Relaxed surfaces of LaLi3Ti2Nb2O12 (Pn-3)

Miller indices refer to the conventional cell with roughly a = 7.5 Å. A slab's termination, or an adsorbate's site, needn't be the most stable one. Unless it was free, the lattice is the bulk crystal's, which may come from another functional.

A (100) slab (4 La, 12 Li, 8 Nb, 48 O and 8 Ti atoms), relaxed in r2SCAN with the first 30 atoms held:
80
Lattice="7.5588 0 0 0 7.5588 0 0 0 29.3509" pbc="T T F"
O 0.012 2.211 13.031
O 7.546 5.348 13.031
O 2.36 3.767 13.18
O 5.199 3.792 13.18
Ti 1.89 1.89 13.502
Nb 5.669 1.89 13.502
Nb 1.89 5.669 13.502
Ti 5.669 5.669 13.502
O 1.419 0.012 13.823
O 6.14 7.546 13.823
O 3.767 1.568 13.972
O 3.792 5.991 13.972
Li 0 0 15.391
Li 3.779 0 15.391
O 1.568 2.36 15.379
O 5.991 2.36 15.404
Li 0 3.779 15.391
La 3.779 3.779 15.391
O 1.568 5.199 15.404
O 5.991 5.199 15.379
O 3.792 1.568 16.811
O 3.767 5.991 16.811
O 6.14 0.012 16.959
O 1.419 7.546 16.959
Nb 1.89 1.89 17.281
Ti 5.669 1.89 17.281
Ti 1.89 5.669 17.281
Nb 5.669 5.669 17.281
O 2.36 3.792 17.603
O 5.199 3.767 17.603
Li 0 3.779 7.761
O 1.602 2.412 7.882
O 5.936 2.404 7.902
La 3.779 3.779 7.931
O 5.957 5.146 7.882
O 1.623 5.155 7.902
Li 0 0 8.157
Li 3.779 0 8.524
O 3.784 1.657 9.248
O 3.774 5.902 9.248
O 6.088 0.004 9.4
O 1.471 7.555 9.4
Ti 5.711 1.942 9.59
Ti 1.848 5.617 9.59
Nb 1.829 1.965 9.666
Nb 5.73 5.594 9.666
O 2.397 3.794 10.101
O 5.162 3.765 10.101
O 7.539 2.212 10.237
O 0.02 5.347 10.237
La 0 0 11.615
Li 0 3.779 11.649
Li 3.779 3.779 11.603
Li 3.779 0 11.727
O 2.197 1.431 11.705
O 5.343 1.415 11.694
O 2.216 6.144 11.694
O 5.362 6.127 11.705
O 7.55 2.113 17.877
O 0.009 5.445 17.877
Li 3.779 0 18.942
Li 3.779 3.779 18.999
O 5.234 1.418 19.25
O 2.325 6.14 19.25
La 0 0 19.254
O 2.274 1.409 19.277
O 5.285 6.15 19.277
Li 0 3.779 20.073
O 0.001 1.993 20.901
O 1.998 3.768 20.855
O 5.561 3.791 20.855
O 7.558 5.566 20.901
Ti 1.971 1.836 21.017
Nb 5.498 1.85 21.033
Nb 2.061 5.709 21.033
Ti 5.587 5.723 21.017
O 1.668 0.001 21.485
O 5.891 7.558 21.485
O 3.745 1.841 21.726
O 3.814 5.718 21.726

A (100) slab (4 La, 12 Li, 8 Nb, 48 O and 8 Ti atoms), relaxed in r2SCAN with the first 32 atoms held:
80
Lattice="7.5588 0 0 0 7.5588 0 0 0 30.7576" pbc="T T F"
O 3.767 1.568 12.07
O 3.792 5.991 12.07
Li 0 0 13.489
Li 3.779 0 13.489
O 1.568 2.36 13.477
O 5.991 2.36 13.502
Li 0 3.779 13.489
La 3.779 3.779 13.489
O 1.568 5.199 13.502
O 5.991 5.199 13.477
O 3.792 1.568 14.908
O 3.767 5.991 14.908
O 6.14 0.012 15.057
O 1.419 7.546 15.057
Nb 1.89 1.89 15.379
Ti 5.669 1.89 15.379
Ti 1.89 5.669 15.379
Nb 5.669 5.669 15.379
O 2.36 3.792 15.7
O 5.199 3.767 15.7
O 7.546 2.211 15.849
O 0.012 5.348 15.849
La 0 0 17.269
Li 3.779 0 17.269
O 2.211 1.419 17.281
O 5.348 1.419 17.256
Li 0 3.779 17.269
Li 3.779 3.779 17.269
O 2.211 6.14 17.256
O 5.348 6.14 17.281
O 0.012 2.211 18.688
O 7.546 5.348 18.688
O 2.28 1.526 6.799
O 0.633 6.395 7.642
O 3.439 4.121 7.919
Nb 2.474 2.474 8.217
Ti 1.846 5.287 8.175
O 0.945 3.653 8.457
Li 4.509 4.571 9.46
La 7.374 7.535 9.555
O 2.303 1.324 9.716
O 5.352 1.367 9.714
O 2.347 6.085 9.7
O 5.381 6.177 9.806
Li 3.89 7.509 9.864
Li 7.424 3.769 10.096
O 0.049 2.133 11.027
O 0.045 5.423 11.007
O 5.32 3.807 11.182
O 2.306 3.749 11.31
Nb 5.584 1.896 11.509
Ti 1.839 1.96 11.603
Ti 5.664 5.79 11.58
Nb 1.859 5.734 11.675
O 1.442 0.002 11.935
O 6.192 0.006 11.955
O 2.412 3.785 18.803
O 5.221 3.781 18.822
Nb 5.638 1.955 19.083
Ti 1.885 2.01 19.178
Nb 1.805 5.676 19.249
Ti 5.618 5.74 19.155
O 6.086 7.528 19.447
O 1.541 0.028 19.576
O 3.828 5.912 19.731
O 3.824 1.644 19.751
Li 3.644 7.549 20.661
Li 0.111 3.73 20.893
O 1.601 2.398 20.952
O 1.572 5.146 21.043
O 6.082 5.104 21.042
O 6.126 2.306 21.058
La 3.595 3.755 21.202
Li 0.73 0.791 21.297
O 4.725 7.432 22.3
Nb 6.253 6.253 22.54
Ti 5.625 1.507 22.582
O 7.218 0.342 22.839
O 4.413 2.615 23.116
O 6.06 5.306 23.959

A (211) slab (8 La, 24 Li, 16 Nb, 96 O and 16 Ti atoms), relaxed in r2SCAN with the first 58 atoms held:
160
Lattice="10.6898 0 0 0 13.0923 0 0 0 27.6704" pbc="T T F"
O 4.333 11.003 11.741
O 4.35 4.443 11.752
O 1.572 10.46 11.943
O 1.555 3.9 11.953
O 9.695 4.814 12.277
O 9.677 11.375 12.266
O 7.912 0.45 12.639
O 6.9 4.443 12.722
O 7.912 7.011 12.659
O 6.917 11.003 12.711
Li 0 0 12.972
La 5.345 0 12.972
Ti 0 3.273 12.972
Ti 5.345 3.273 12.972
Li 0 6.546 12.972
La 5.345 6.546 12.972
Nb 0 9.819 12.972
Nb 5.345 9.819 12.972
O 3.79 2.103 13.223
O 3.773 8.635 13.234
O 2.778 6.096 13.306
O 2.778 12.628 13.286
O 0.995 1.732 13.668
O 1.012 8.264 13.679
O 9.135 2.646 13.992
O 9.117 9.178 14.002
O 6.34 2.103 14.193
O 6.357 8.635 14.204
O 4.785 4.443 14.444
Nb 2.672 1.091 14.515
Nb 8.017 1.091 14.515
Li 2.672 4.364 14.515
Li 8.017 4.364 14.515
Ti 2.672 7.637 14.515
Ti 8.017 7.637 14.515
Li 2.672 10.91 14.515
Li 8.017 10.91 14.515
O 4.785 11.003 14.465
O 0.56 4.271 14.566
O 0.56 10.831 14.586
O 9.695 0.079 14.837
O 9.677 6.639 14.827
O 6.917 6.096 15.029
O 6.9 12.628 15.039
O 4.35 0.45 15.362
O 4.333 7.011 15.352
O 2.567 2.646 15.745
O 2.567 9.178 15.725
O 1.555 0.079 15.807
O 1.572 6.639 15.797
La 0 2.182 16.058
Li 5.345 2.182 16.058
Nb 0 5.455 16.058
Nb 5.345 5.455 16.058
La 0 8.728 16.058
Li 5.345 8.728 16.058
Ti 0 12.001 16.058
Ti 5.345 12.001 16.058
O 2.978 7.869 7.315
O 8.861 11.044 7.759
O 7.932 4.464 7.867
O 2.183 10.905 8.025
Li 2.314 6.294 8.132
O 3.807 1.517 8.203
Li 7.571 12.657 8.247
O 6.253 11.043 8.328
Li 2.582 12.87 8.299
O 0.468 6.396 8.437
O 0.63 0.01 8.542
Nb 2.846 9.237 8.455
O 6.634 1.19 8.606
O 6.707 8.101 8.645
Nb 7.617 9.903 8.551
O 9.181 2.139 8.715
Li 7.551 6.355 8.666
Ti 7.274 3.079 8.772
O 9.552 8.736 8.786
La 10.143 4.409 8.904
Ti 2.932 2.895 9.049
O 1.105 2.642 9.081
O 5.496 3.285 9.169
La 10.622 10.903 9.331
O 2.86 4.83 9.427
O 4.406 9.334 9.498
Nb 10.457 1.141 9.69
Ti 10.56 7.572 9.697
O 1.469 8.795 9.658
Nb 5.128 1.197 9.782
Li 5.115 11.26 9.942
O 9.086 6.301 10.042
Ti 5.438 7.816 10.035
Li 5.041 4.812 10.066
O 9.132 12.863 10.102
O 3.804 12.828 10.182
O 8.032 10.356 10.337
O 8.024 3.74 10.399
O 6.41 6.132 10.482
O 3.446 2.255 10.555
O 6.364 12.689 10.675
O 3.915 6.977 10.806
O 1.181 0 11.115
O 1.109 6.527 11.134
Nb 2.561 5.392 11.339
Ti 7.977 12.014 11.385
O 5.807 1.984 11.53
O 10.216 2.197 11.459
Nb 8.072 5.393 11.453
Li 2.384 8.475 11.509
O 6.05 8.614 11.546
O 10.154 8.728 11.49
Ti 2.557 12.01 11.522
Li 8.108 2.155 11.614
Li 8.19 8.79 11.618
Li 2.176 2.061 11.835
O 8.138 1.73 16.423
O 9.117 4.28 16.4
O 8.121 8.313 16.449
O 9.14 10.866 16.391
O 6.292 3.889 16.889
O 6.307 10.494 16.861
O 3.812 4.955 17.221
O 3.848 11.514 17.208
Li 2.813 0.326 17.299
O 1.003 4.266 17.318
Li 2.814 6.866 17.267
O 1.005 10.856 17.306
Li 8.081 12.95 17.308
Li 8.071 6.472 17.399
O 10.083 0.097 17.562
O 10.086 6.662 17.561
O 6.113 13.035 17.641
Ti 7.997 3.461 17.736
O 6.083 6.487 17.651
Nb 2.617 9.923 17.735
Nb 8.031 9.927 17.725
O 4.204 2.043 17.812
Ti 2.639 3.425 17.802
O 4.313 8.69 17.827
O 1.597 8.247 18.206
O 1.58 1.669 18.307
O 9.589 9.183 18.709
Nb 5.5 1.223 18.836
O 9.502 2.584 18.762
O 7.952 4.882 18.782
Ti 5.527 7.778 18.813
O 7.96 11.45 18.82
Nb 10.623 1.101 19.044
Ti 10.669 7.669 19.014
O 6.769 9.064 19.172
La 5.308 11.063 19.196
O 6.715 2.543 19.275
La 5.294 4.651 19.281
O 3.117 3.81 19.435
O 3.082 10.389 19.445
Li 9.646 5.062 19.629
Li 9.634 11.419 19.737
O 4.972 6.736 20.109
O 4.941 0.116 20.158
O 10.466 6.61 20.313
O 10.434 13.047 20.395

A (110) slab (4 La, 12 Li, 8 Nb, 48 O and 8 Ti atoms), relaxed in r2SCAN with the first 32 atoms held:
80
Lattice="7.5588 0 0 0 10.6898 0 0 0 25.7874" pbc="T T F"
O 0.012 0.56 11.399
O 3.767 5.905 11.399
Ti 1.89 0 11.505
Nb 5.669 0 11.505
Li 0 2.672 11.505
Li 3.779 2.672 11.505
Ti 1.89 5.345 11.505
Nb 5.669 5.345 11.505
Li 0 8.017 11.505
Li 3.779 8.017 11.505
O 0.012 4.785 11.61
O 3.767 10.13 11.61
O 2.36 1.555 12.605
O 5.199 1.572 12.622
O 1.419 6.9 12.605
O 6.14 6.917 12.622
O 5.348 4.333 13.183
O 2.211 4.35 13.165
O 1.568 9.695 13.165
O 5.991 9.677 13.183
O 7.546 2.778 13.617
O 3.792 8.123 13.617
Li 0 0 14.177
La 3.779 0 14.177
Nb 1.89 2.672 14.177
Ti 5.669 2.672 14.177
La 0 5.345 14.177
Li 3.779 5.345 14.177
Nb 1.89 8.017 14.177
Ti 5.669 8.017 14.177
O 3.792 2.567 14.737
O 7.546 7.912 14.737
O 1.782 4.16 7.82
O 1.997 9.505 7.82
O 5.771 4.137 7.854
O 5.567 9.482 7.854
O 3.776 2.371 8.3
O 0.004 7.716 8.3
Li 3.818 0.19 8.679
O 7.554 2.215 8.732
Li 7.52 5.535 8.679
O 3.784 7.56 8.732
La 3.823 5.197 8.766
La 7.515 10.541 8.766
Nb 1.946 2.677 8.879
Ti 5.628 2.713 8.863
Nb 1.833 8.022 8.879
Ti 5.711 8.058 8.863
O 2.105 0.798 9.728
O 5.44 0.838 9.723
O 1.675 6.143 9.728
O 5.899 6.183 9.723
O 2.332 3.609 10.433
O 5.2 3.627 10.394
O 1.447 8.954 10.433
O 6.138 8.972 10.394
O 1.604 0.927 15.126
O 6.004 0.938 15.106
O 2.175 6.272 15.126
O 5.334 6.283 15.106
O 6.085 3.722 15.612
O 5.253 9.067 15.612
O 1.497 3.718 15.698
O 2.283 9.063 15.698
Li 3.238 2.945 16.804
Li 0.542 8.29 16.804
Ti 1.824 0.317 16.895
Nb 5.828 0.265 16.864
Li 0.003 2.983 16.914
Nb 5.51 5.61 16.864
Ti 1.955 5.662 16.895
Li 3.776 8.328 16.914
O 3.838 0.147 16.986
O 7.5 5.492 16.986
O 3.716 4.811 17.156
O 0.063 10.156 17.156
O 1.695 1.824 17.639
O 2.084 7.169 17.639
O 6.103 1.772 17.715
O 5.235 7.117 17.715

A (310) slab (10 La, 30 Li, 20 Nb, 120 O and 20 Ti atoms), relaxed in r2SCAN with the first 72 atoms held:
200
Lattice="7.5588 0 0 0 23.9031 0 0 0 28.4991" pbc="T T F"
O 0.012 8.914 12.015
O 3.767 20.866 12.015
O 6.14 0.289 12.547
O 5.199 12.24 12.547
O 1.419 0.297 12.57
O 3.792 5.125 12.601
O 2.36 12.248 12.57
O 7.546 17.077 12.601
O 1.568 6.734 12.899
O 5.991 6.71 12.907
O 2.211 18.685 12.899
O 5.348 18.662 12.907
Nb 1.89 4.781 13.054
Ti 5.669 4.781 13.054
Li 0 10.756 13.054
Li 3.779 10.756 13.054
Nb 1.89 16.732 13.054
Ti 5.669 16.732 13.054
Li 0 22.708 13.054
Li 3.779 22.708 13.054
O 2.211 2.827 13.21
O 5.348 2.851 13.202
O 1.568 14.779 13.21
O 5.991 14.802 13.202
O 7.546 4.436 13.508
O 2.36 9.265 13.538
O 3.792 16.388 13.508
O 1.419 21.216 13.538
O 5.199 9.273 13.562
O 6.14 21.224 13.562
O 3.767 0.647 14.093
O 0.012 12.599 14.093
Ti 1.89 1.195 14.25
Nb 5.669 1.195 14.25
Li 0 7.171 14.25
La 3.779 7.171 14.25
Ti 1.89 13.147 14.25
Nb 5.669 13.147 14.25
La 0 19.122 14.25
Li 3.779 19.122 14.25
O 0.012 1.743 14.406
O 3.767 13.695 14.406
O 5.199 5.069 14.937
O 6.14 17.021 14.937
O 2.36 5.077 14.961
O 7.546 9.906 14.991
O 1.419 17.029 14.961
O 3.792 21.857 14.991
O 2.211 11.515 15.29
O 5.348 11.491 15.297
O 5.991 23.442 15.297
O 1.568 23.466 15.29
Li 0 3.585 15.445
Li 3.779 3.585 15.445
Nb 1.89 9.561 15.445
Ti 5.669 9.561 15.445
Li 0 15.537 15.445
Li 3.779 15.537 15.445
Nb 1.89 21.513 15.445
Ti 5.669 21.513 15.445
O 1.568 7.608 15.6
O 5.991 7.632 15.592
O 2.211 19.559 15.6
O 5.348 19.583 15.592
O 2.36 2.094 15.929
O 3.792 9.217 15.899
O 1.419 14.045 15.929
O 7.546 21.168 15.899
O 5.199 2.102 15.952
O 6.14 14.053 15.952
O 0.012 5.428 16.484
O 3.767 17.379 16.484
O 1.633 20.627 7.806
O 5.978 20.651 7.84
O 3.821 19.241 8.016
La 3.851 21.711 7.999
O 5.487 17.043 8.237
O 2.156 16.985 8.28
Ti 5.652 19.016 8.505
Li 0.015 21.462 8.471
Nb 1.881 18.946 8.582
Li 4.353 12.969 8.676
O 2.319 23.425 8.663
O 5.251 23.443 8.708
O 1.287 11.589 8.809
O 6.06 11.837 8.815
Li 7.541 13.106 8.809
O 7.519 3.756 8.865
O 0.017 18.64 8.896
O 3.782 4.133 9.083
O 3.864 14.875 9.147
O 0.031 15.358 9.064
Ti 1.981 15.63 9.43
Nb 5.704 15.675 9.429
Ti 1.895 3.658 9.514
Nb 5.672 3.694 9.53
La 0.034 9.499 9.54
Li 3.809 10.013 10.004
O 6.234 7.494 10.14
O 0.009 0.338 10.236
O 2.02 2.101 10.228
O 5.521 2.063 10.231
O 1.441 7.514 10.195
O 3.791 12.083 10.222
O 2.368 19.236 10.329
O 5.331 19.212 10.295
O 1.666 13.869 10.415
Nb 1.91 23.718 10.408
Ti 5.652 23.762 10.37
O 5.918 13.87 10.495
Li 0.082 6.18 10.558
Nb 1.859 11.934 10.55
Ti 5.777 11.922 10.591
O 5.481 9.971 10.707
Li 3.282 6.124 10.842
O 2.137 9.966 10.76
Li 7.226 18.252 10.83
O 1.568 21.899 10.784
O 6.012 21.956 10.778
O 6.089 4.617 11.033
O 1.562 4.662 10.957
Li 3.841 18.117 11.046
O 2.352 16.406 11.056
O 5.325 16.502 11.065
O 3.773 23.898 11.055
O 7.558 11.59 11.18
O 3.774 7.833 11.655
Nb 5.674 8.243 11.765
Ti 1.815 8.302 11.785
La 3.796 14.217 11.811
O 0.03 19.819 11.789
Ti 1.81 20.382 11.837
Nb 5.579 20.47 11.831
La 0.017 2.132 11.93
Li 7.544 14.209 11.88
Li 3.73 1.756 12.165
Li 3.74 12.404 16.281
La 0.022 12.088 16.564
Nb 5.554 17.939 16.624
Ti 1.834 17.997 16.634
La 3.789 0.218 16.666
Ti 1.84 5.914 16.745
O 3.765 6.551 16.748
Li 0.013 0.056 16.805
Nb 5.627 6.018 16.77
O 0.031 18.435 16.773
O 7.547 2.758 17.444
O 6.146 9.755 17.435
O 3.779 14.303 17.394
O 2.382 21.68 17.369
O 5.211 21.662 17.351
O 1.472 9.77 17.513
Li 3.801 20.266 17.565
O 2.201 4.354 17.694
O 5.347 4.356 17.654
Li 0.075 7.972 17.708
Li 3.11 7.972 17.759
O 5.891 16.316 17.765
O 1.658 16.364 17.762
Li 7.534 20.327 17.761
Nb 1.861 14.567 17.948
Ti 5.658 14.561 17.879
O 1.615 0.403 18.131
Nb 1.823 2.356 18.08
Ti 5.735 2.394 18.115
O 5.952 0.452 18.197
O 2.389 18.994 18.229
O 3.78 2.175 18.271
O 1.532 6.896 18.264
O 2.069 12.221 18.349
O 5.429 12.199 18.327
O 7.541 13.966 18.265
O 5.231 18.964 18.279
O 6.207 6.855 18.359
O 0.023 22.256 18.642
Li 3.807 4.12 18.724
Nb 5.724 22.544 18.925
Ti 1.987 22.575 18.929
La 7.555 4.794 19.022
Nb 5.657 10.543 18.974
Ti 1.867 10.63 19.002
O 3.774 23.072 19.129
Li 3.833 13.352 19.394
O 3.751 10.183 19.45
O 1.471 3 19.739
O 6.057 3.076 19.687
O 7.487 10.645 19.672
O 5.295 14.542 19.684
O 2.402 14.597 19.719
O 0.014 19.352 19.68
La 3.883 16.752 19.882
Nb 1.942 19.398 20.002
Ti 5.664 19.363 20.049
Li 7.058 14.05 20.057
Li 0.022 17.44 20.203
O 1.961 21.291 20.289
O 5.632 21.251 20.305
O 3.823 19.206 20.501
O 1.81 17.627 20.727
O 5.815 17.621 20.708

A (201) slab (8 La, 24 Li, 16 Nb, 96 O and 16 Ti atoms), relaxed in r2SCAN with the first 84 atoms held:
160
Lattice="7.5588 0 0 0 16.902 0 0 0 31.2157" pbc="T T F"
O 7.546 7.529 12.127
O 2.36 14.234 12.139
O 5.199 14.212 12.128
O 3.767 16.555 12.414
O 2.211 11.405 12.492
O 5.348 11.416 12.47
Nb 1.89 7.606 12.691
Ti 5.669 7.606 12.691
Ti 1.89 16.057 12.691
Nb 5.669 16.057 12.691
O 1.568 3.807 12.891
O 5.991 3.796 12.913
O 0.012 15.559 12.968
O 1.419 0.978 13.243
O 6.14 1 13.254
O 3.792 7.683 13.256
Li 0 5.071 13.536
La 3.779 5.071 13.536
Li 0 13.522 13.536
Li 3.779 13.522 13.536
O 3.792 2.458 13.817
O 6.14 9.141 13.818
O 1.419 9.163 13.83
O 0.012 11.484 14.105
O 1.568 6.334 14.182
O 5.991 6.346 14.16
Nb 1.89 2.535 14.382
Ti 5.669 2.535 14.382
Ti 1.89 10.986 14.382
Nb 5.669 10.986 14.382
O 2.211 15.638 14.581
O 5.348 15.627 14.603
O 3.767 10.488 14.659
O 7.546 2.612 14.946
O 2.36 12.809 14.934
O 5.199 12.831 14.945
La 0 0 15.227
Li 3.779 0 15.227
Li 0 8.451 15.227
Li 3.779 8.451 15.227
O 2.36 4.093 15.52
O 5.199 4.071 15.509
O 7.546 14.29 15.507
O 3.767 6.414 15.795
O 2.211 1.264 15.873
O 5.348 1.275 15.85
Ti 1.89 5.916 16.072
Nb 5.669 5.916 16.072
Nb 1.89 14.367 16.072
Ti 5.669 14.367 16.072
O 0.012 5.418 16.349
O 1.568 10.568 16.271
O 5.991 10.556 16.293
O 1.419 7.739 16.624
O 6.14 7.761 16.635
O 3.792 14.444 16.636
Li 0 3.38 16.917
Li 3.779 3.38 16.917
Li 0 11.831 16.917
La 3.779 11.831 16.917
O 3.792 9.219 17.197
O 1.419 15.924 17.21
O 6.14 15.902 17.199
O 0.012 1.343 17.485
O 5.991 13.106 17.54
O 1.568 13.095 17.563
Ti 1.89 0.845 17.762
Nb 5.669 0.845 17.762
Nb 1.89 9.296 17.762
Ti 5.669 9.296 17.762
O 3.767 0.347 18.039
O 2.211 5.497 17.961
O 5.348 5.486 17.984
O 2.36 2.668 18.314
O 5.199 2.69 18.325
O 7.546 9.373 18.327
La 0 6.761 18.607
Li 3.779 6.761 18.607
Li 0 15.212 18.607
Li 3.779 15.212 18.607
O 7.546 4.148 18.888
O 5.199 10.831 18.889
O 2.36 10.854 18.9
O 3.767 13.175 19.175
O 1.765 2.059 7.833
O 5.863 2.017 7.862
La 0.006 3.599 8.407
Li 3.738 3.716 8.489
O 0.03 0.249 8.929
O 5.407 4.534 9.072
O 2.136 4.55 9.098
O 3.784 0.52 9.231
Nb 1.789 0.969 9.315
Ti 5.818 0.984 9.269
O 1.688 13.928 9.575
O 5.839 13.893 9.606
Li 7.54 15.349 9.868
La 3.819 15.21 10.111
O 1.429 2.323 10.499
O 6.222 2.307 10.462
O 3.772 12.424 10.472
O 0.011 4.693 10.626
Li 7.067 6.508 10.674
Li 3.821 7.655 10.706
O 1.725 16.397 10.807
O 5.869 16.402 10.776
Nb 5.557 4.195 10.924
Ti 1.907 4.377 10.869
Nb 1.955 12.801 10.999
Ti 5.632 12.821 10.969
O 0 12.271 11.054
O 3.759 3.635 11.233
O 2.225 8.816 11.25
O 5.387 8.753 11.263
O 2.427 6.048 11.531
O 5.283 6.04 11.496
La 7.52 10.015 11.901
Li 3.787 10.181 11.872
Li 0.002 1.914 12.006
Li 3.632 1.699 12.075
O 2.23 7.992 19.225
O 5.309 8.017 19.207
Ti 1.884 12.827 19.345
Nb 5.84 12.711 19.366
Nb 1.872 4.279 19.477
Ti 5.642 4.341 19.512
O 1.48 0.397 19.647
O 6.046 0.341 19.655
O 0.032 12.069 19.793
O 1.505 14.434 19.975
Li 7.553 1.859 20.137
O 3.783 4.266 20.083
O 5.986 14.374 20.103
Li 3.691 10.209 20.336
La 3.798 1.714 20.442
Li 0.407 10.148 20.389
O 1.439 5.79 20.542
O 6.096 5.778 20.512
O 3.751 15.945 20.783
O 1.554 2.905 20.917
O 6.038 2.94 20.893
Ti 2.007 7.844 21.093
Nb 5.531 7.88 21.088
Nb 1.768 16.205 21.144
O 7.506 7.914 21.184
Ti 5.751 16.213 21.173
O 2.117 9.522 21.372
O 5.227 9.583 21.451
O 3.759 7.162 21.62
O 7.538 15.867 21.725
Li 0.053 5.362 22.019
Li 3.572 5.12 22.148
O 5.392 0.683 22.202
O 2.165 0.676 22.263
O 3.813 2.841 22.761
Ti 1.769 2.899 22.788
Nb 5.826 2.907 22.773
O 1.716 4.583 23.011
O 5.946 4.653 23.051
O 0.01 2.382 23.365

A (100) slab (8 La, 24 Li, 16 Nb, 96 O and 16 Ti atoms), relaxed in r2SCAN with the first 64 atoms held:
160
Lattice="7.5588 0 0 0 15.1176 0 0 0 30.7826" pbc="T T F"
O 0.012 2.211 13.031
O 7.546 5.348 13.031
O 0.012 9.77 13.031
O 7.546 12.906 13.031
O 2.36 3.767 13.18
O 5.199 3.792 13.18
O 2.36 11.326 13.18
O 5.199 11.351 13.18
Ti 1.89 1.89 13.502
Nb 5.669 1.89 13.502
Nb 1.89 5.669 13.502
Ti 5.669 5.669 13.502
Ti 1.89 9.449 13.502
Nb 5.669 9.449 13.502
Nb 1.89 13.228 13.502
Ti 5.669 13.228 13.502
O 1.419 0.012 13.823
O 6.14 7.546 13.823
O 1.419 7.571 13.823
O 6.14 15.105 13.823
O 3.767 1.568 13.972
O 3.792 5.991 13.972
O 3.767 9.127 13.972
O 3.792 13.549 13.972
Li 0 0 15.391
Li 3.779 0 15.391
O 1.568 2.36 15.379
O 5.991 2.36 15.404
Li 0 3.779 15.391
La 3.779 3.779 15.391
O 1.568 5.199 15.404
O 5.991 5.199 15.379
Li 0 7.559 15.391
Li 3.779 7.559 15.391
O 1.568 9.919 15.379
O 5.991 9.919 15.404
Li 0 11.338 15.391
La 3.779 11.338 15.391
O 1.568 12.757 15.404
O 5.991 12.757 15.379
O 3.792 1.568 16.811
O 3.767 5.991 16.811
O 3.792 9.127 16.811
O 3.767 13.549 16.811
O 6.14 0.012 16.959
O 1.419 7.546 16.959
O 6.14 7.571 16.959
O 1.419 15.105 16.959
Nb 1.89 1.89 17.281
Ti 5.669 1.89 17.281
Ti 1.89 5.669 17.281
Nb 5.669 5.669 17.281
Nb 1.89 9.449 17.281
Ti 5.669 9.449 17.281
Ti 1.89 13.228 17.281
Nb 5.669 13.228 17.281
O 2.36 3.792 17.603
O 5.199 3.767 17.603
O 5.199 11.326 17.603
O 2.36 11.351 17.603
O 7.546 2.211 17.751
O 0.012 5.348 17.751
O 7.546 9.77 17.751
O 0.012 12.906 17.751
Li 7.532 3.815 7.753
O 1.682 5.074 7.819
O 5.85 5.089 7.8
O 1.451 2.273 7.877
La 3.766 3.839 7.869
O 5.976 2.339 7.954
Li 7.388 0.911 8.057
Li 4.193 15.114 8.409
O 6.017 14.856 8.997
O 3.726 13.454 9.134
O 3.78 1.609 9.212
O 3.803 9.249 9.157
O 3.75 5.864 9.288
O 6.049 7.655 9.34
O 1.491 7.611 9.399
O 5.486 11.312 9.423
O 1.448 15.015 9.391
Ti 1.808 5.707 9.451
Nb 5.68 5.787 9.493
Nb 1.889 1.946 9.648
Ti 5.643 2.113 9.705
Nb 2.098 9.401 9.831
Ti 5.695 9.467 9.793
Nb 5.657 13.17 9.79
Ti 2.027 13.283 9.861
O 2.325 3.766 10.041
O 5.148 3.804 10.084
O 7.542 5.385 10.116
O 0 9.69 10.08
O 2.146 11.347 10.072
O 0.002 12.958 10.146
O 7.511 2.072 10.187
Li 0.261 11.307 11.295
O 5.309 9.113 11.541
La 0.012 0.061 11.588
O 5.373 1.331 11.621
Li 0.03 3.869 11.591
Li 3.722 4.048 11.555
O 2.18 6.126 11.644
O 5.394 6.164 11.642
Li 3.779 7.278 11.622
La 0.008 7.467 11.559
O 2.354 8.982 11.622
O 5.282 13.615 11.567
O 2.323 13.702 11.603
O 2.162 1.379 11.661
Li 3.753 0.201 11.754
Li 3.692 11.28 11.783
Li 3.867 3.722 18.999
Li 3.806 7.76 19.028
O 5.397 8.938 19.121
O 2.165 13.723 19.14
O 5.379 13.685 19.139
O 5.205 1.423 19.16
O 2.25 1.554 19.241
O 2.277 6.057 19.216
O 5.236 6.143 19.18
La 7.546 7.62 19.194
O 2.186 8.89 19.161
Li 7.529 11.428 19.192
Li 3.836 11.607 19.228
Li 3.78 14.837 19.16
La 7.551 15.026 19.223
Li 7.298 3.748 19.488
O 7.557 5.399 20.637
O 0.048 9.631 20.596
O 0 2.131 20.702
O 5.413 3.788 20.71
O 5.234 11.325 20.742
O 2.41 11.363 20.698
O 0.017 12.944 20.666
Ti 5.532 5.724 20.921
Nb 5.46 1.842 20.952
Ti 1.864 1.908 20.99
Nb 1.902 5.611 20.992
Nb 5.67 9.505 21.134
Ti 1.915 9.671 21.078
Nb 1.879 13.346 21.289
Ti 5.751 13.266 21.331
O 1.51 0.096 21.443
O 6.068 0.052 21.384
O 2.073 3.753 21.359
O 6.111 7.456 21.392
O 3.809 13.422 21.495
O 3.756 1.69 21.625
O 3.833 5.895 21.648
O 3.778 9.168 21.571
O 1.542 7.297 21.785
Li 3.366 7.556 22.374
Li 0.171 8.469 22.726
O 1.583 9.898 22.828
O 6.108 9.832 22.906
La 3.793 11.398 22.914
Li 0.027 11.374 23.029
O 1.709 12.648 22.983
O 5.877 12.633 22.964
